Relaxed surfaces of Ca2V2O7 (P-1)

Miller indices refer to the conventional cell with roughly a = 6.7 Å, b = 7.0 Å, c = 7.0 Å, alpha = 85.8°, beta = 63.9°, gamma = 82.7°. A slab's termination, or an adsorbate's site, needn't be the most stable one. Unless it was free, the lattice is the bulk crystal's, which may come from another functional.

A (1-21) slab (16 Ca, 56 O and 16 V atoms), relaxed in r2SCAN+rVV10:
88
Lattice="7.2026 0 0 -0.3477 14.0261 0 0 0 26.9902" pbc="T T F"
O 1.224 8.085 7.52
O 3.656 10.174 8.286
O 1.35 11.93 8.322
O 1.626 5.559 8.563
O 3.491 1.315 8.706
O 0.563 1.619 8.859
V 1.361 7.261 8.877
Ca 5.733 0.385 9.024
O 6.466 10.403 8.999
V 2.914 11.468 8.965
Ca 0.24 3.907 9.266
O 3.978 12.712 9.396
V 2.137 1.557 9.64
Ca 4.952 8.751 9.558
Ca 3.49 5.116 9.847
O 7.015 7.449 9.838
O 2.736 7.759 9.818
V 0.294 11.391 9.771
O 2.176 3.214 10.23
O 5.291 3.493 10.195
O 6.741 12.814 10.201
O 2.128 11.063 10.488
O 2.132 0.515 11.002
O 4.993 6.78 11.055
O 5.51 0.843 11.222
O 0.371 5.175 11.187
V 6.847 6.618 11.534
O 4.457 9.954 11.486
O 0 10.385 11.511
V 5.307 2.508 11.617
Ca 3.467 13.046 11.719
Ca 2.208 9.181 11.809
O 3.043 5.401 11.967
Ca -0.055 13.905 12.311
O 0.666 7.619 12.405
Ca 1.708 3.664 12.486
V 5.752 10.49 12.452
O 3.899 2.65 12.596
O 6.65 2.92 12.556
V 4.203 6.382 12.687
O 5.446 12.139 12.869
O 1.611 12.417 13.134
O 5.949 6.116 13.15
O 3.549 7.796 13.217
O 4.237 0.141 13.773
O 1.837 1.82 13.84
O 5.827 9.545 13.857
O 1.992 9.823 14.121
V 3.582 1.554 14.303
O 1.136 5.016 14.434
O 3.886 5.287 14.394
Ca 6.077 4.273 14.504
V 1.686 11.472 14.538
O 7.119 0.318 14.585
Ca 0.29 8.057 14.679
O 4.743 2.535 15.023
Ca 5.23 12.782 15.182
Ca 3.971 8.917 15.272
V 2.478 5.428 15.373
V 0.938 1.318 15.457
O 0.235 11.578 15.479
O 2.981 12.008 15.505
O 0.212 2.762 15.804
O 2.276 7.093 15.768
O 2.793 1.157 15.936
O 5.653 7.421 15.988
O 5.31 10.899 16.502
O 2.494 4.444 16.795
O 5.61 4.723 16.76
O 0.697 9.149 16.789
Ca 4.296 2.821 17.143
O 5.05 0.177 17.173
O 0.77 0.487 17.153
V -0.059 10.571 17.219
V 5.649 6.38 17.35
Ca 2.486 13.211 17.432
O 3.46 9.251 17.594
Ca 0.343 4.03 17.724
Ca 2.052 7.551 17.966
V 4.524 10.495 18.025
O 0.972 11.559 17.991
V 6.425 0.675 18.113
O 0.02 6.318 18.131
O 4.294 6.622 18.285
O 6.16 2.377 18.427
O 6.088 10.032 18.668
O 3.782 11.788 18.704
O 6.214 13.878 19.47

A (1-20) slab (16 Ca, 56 O and 16 V atoms), relaxed in r2SCAN+rVV10 with the first 40 atoms held:
88
Lattice="6.9664 0 0 0.6993 14.2984 0 0 0 27.2757" pbc="T T F"
O 7.004 1.448 11.434
O 4.45 0.214 11.459
O 1.482 6.524 11.552
O 1.775 9.519 11.673
V 3.733 13.334 11.748
V 0.843 2.884 11.826
O 3.912 5.175 11.799
Ca 6.105 6.192 11.81
Ca 4.16 9.727 12.046
Ca 7.118 13.64 12.385
Ca 4.474 2.877 12.621
O 6.666 3.894 12.632
V 2.769 6.184 12.605
V 0.578 10.033 12.683
O 2.536 13.847 12.758
O 2.13 2.545 12.879
O 3.574 7.621 12.997
O 6.129 8.854 12.972
O 0.802 11.607 13.215
O 4.99 12.707 13.199
O 2.234 5.43 14.076
O 6.422 6.531 14.06
O 1.095 9.283 14.304
O 3.65 10.516 14.279
O 4.395 1.294 14.396
O 4.688 4.29 14.518
V 6.646 8.104 14.592
O 7.524 14.243 14.644
Ca 2.051 0.962 14.655
V 4.455 11.953 14.67
Ca 7.072 4.498 14.89
Ca 3.064 8.41 15.23
V 5.682 0.954 15.45
V 3.49 4.803 15.528
Ca 1.119 11.945 15.466
O 3.312 12.962 15.476
O 5.448 8.618 15.602
O 5.742 11.613 15.724
O 6.487 2.391 15.842
O 2.075 3.624 15.816
O 4.831 9.056 7.704
O 0.231 2.668 8.217
O 1.334 5.251 8.306
O 4.972 0.587 8.698
Ca 3.598 10.893 8.715
O 5.691 11.689 8.757
O 3.574 6.828 8.852
V 0.337 4.141 9.012
V 4.714 8.088 9.04
O 1.264 10.462 8.994
Ca 0.255 0.631 9.203
Ca 3.503 4.737 9.5
O 5.863 4.75 9.68
Ca 1.524 8.111 9.734
V 6.986 11.396 9.751
V 3.952 0.943 9.929
O 6.17 7.691 9.914
O 2.439 0.059 9.999
O 3.712 9.129 10.014
O 7.592 12.936 10.231
O 3.914 2.581 10.278
O 1.453 3.714 10.44
O 3.485 11.874 11.046
O 6.345 10.628 11.212
O 0.879 7.509 16.064
O 3.739 6.263 16.23
O 5.072 0.124 16.836
O 2.611 1.258 16.998
O 6.598 5.201 17.045
V 2.573 2.896 17.347
O 4.086 3.78 17.277
O 3.512 9.008 17.261
O 1.054 10.446 17.361
V 7.205 6.742 17.524
Ca 5.7 10.026 17.541
O 1.361 13.387 17.596
Ca 3.721 13.4 17.776
Ca 6.269 3.207 18.073
V 2.51 10.049 18.236
O 5.96 7.676 18.282
V 6.887 13.996 18.263
O 3.65 11.309 18.423
O 1.533 6.448 18.519
O 1.553 3.252 18.577
Ca 3.626 7.245 18.561
O 5.89 12.886 18.97
O 6.294 1.171 19.059
O 2.392 9.081 19.572

A (111) slab (12 Ca, 42 O and 12 V atoms), relaxed in r2SCAN+rVV10:
66
Lattice="7.2026 0 0 -2.9902 8.4812 0 0 0 28.1366" pbc="T T F"
O 3.712 0.982 8.024
O 5.815 3.809 8.025
Ca 2.203 5.712 7.982
O 0.755 0.225 8.127
Ca 0.277 2.342 8.292
O 2.212 3.533 8.339
O 4.357 6.194 8.467
O 0.088 5.975 8.678
V -1.415 5.233 8.889
O 2.278 7.534 9.126
V 4.039 7.995 9.299
V 4.342 0.669 9.457
O 6.159 1.174 9.747
V 2.563 3.364 10.012
O 4.001 2.465 10.328
O 0.268 8.41 10.527
O 1.194 2.513 10.572
O -1.411 4.916 10.581
O 2.583 4.945 10.632
O -2.424 7.665 10.752
Ca 0.611 6.244 11.182
Ca 6.113 2.773 11.507
Ca 1.827 0.701 12.101
Ca 4.241 5.856 12.178
O 0.328 4.358 12.644
O 2.309 7.13 12.689
O 6.797 0.961 12.934
O 4.695 3.748 13.007
O -0.971 6.996 12.971
O 4.04 1.176 13.136
V 5.407 0.152 13.467
O 1.905 2.415 13.668
V 3.633 2.941 14.025
V 0.983 3.979 14.112
O 2.711 4.506 14.468
V -0.791 6.768 14.669
O 0.576 5.744 15.001
O -0.079 3.173 15.13
O 5.022 5.959 15.202
O 2.597 8.406 15.165
O -0.683 8.272 15.448
O 4.288 2.562 15.492
Ca 0.375 1.064 15.959
Ca 2.789 6.22 16.035
Ca 5.706 4.147 16.63
Ca 4.005 0.677 16.955
O 4.051 7.737 17.384
O 2.033 1.975 17.504
O 6.027 2.005 17.556
O 3.423 4.408 17.564
O 1.359 6.992 17.61
O 0.615 4.456 17.809
V 2.053 3.557 18.125
O -1.542 5.747 18.389
V 0.275 6.251 18.68
V -2.412 7.407 18.838
O -0.651 7.867 19.011
V 6.031 1.688 19.248
O 4.528 0.945 19.459
O 0.259 0.727 19.67
O 2.404 3.387 19.798
Ca 4.339 4.579 19.844
O 3.862 6.696 20.01
O 6.004 3.112 20.112
O 0.905 5.939 20.113
Ca 2.414 1.208 20.155
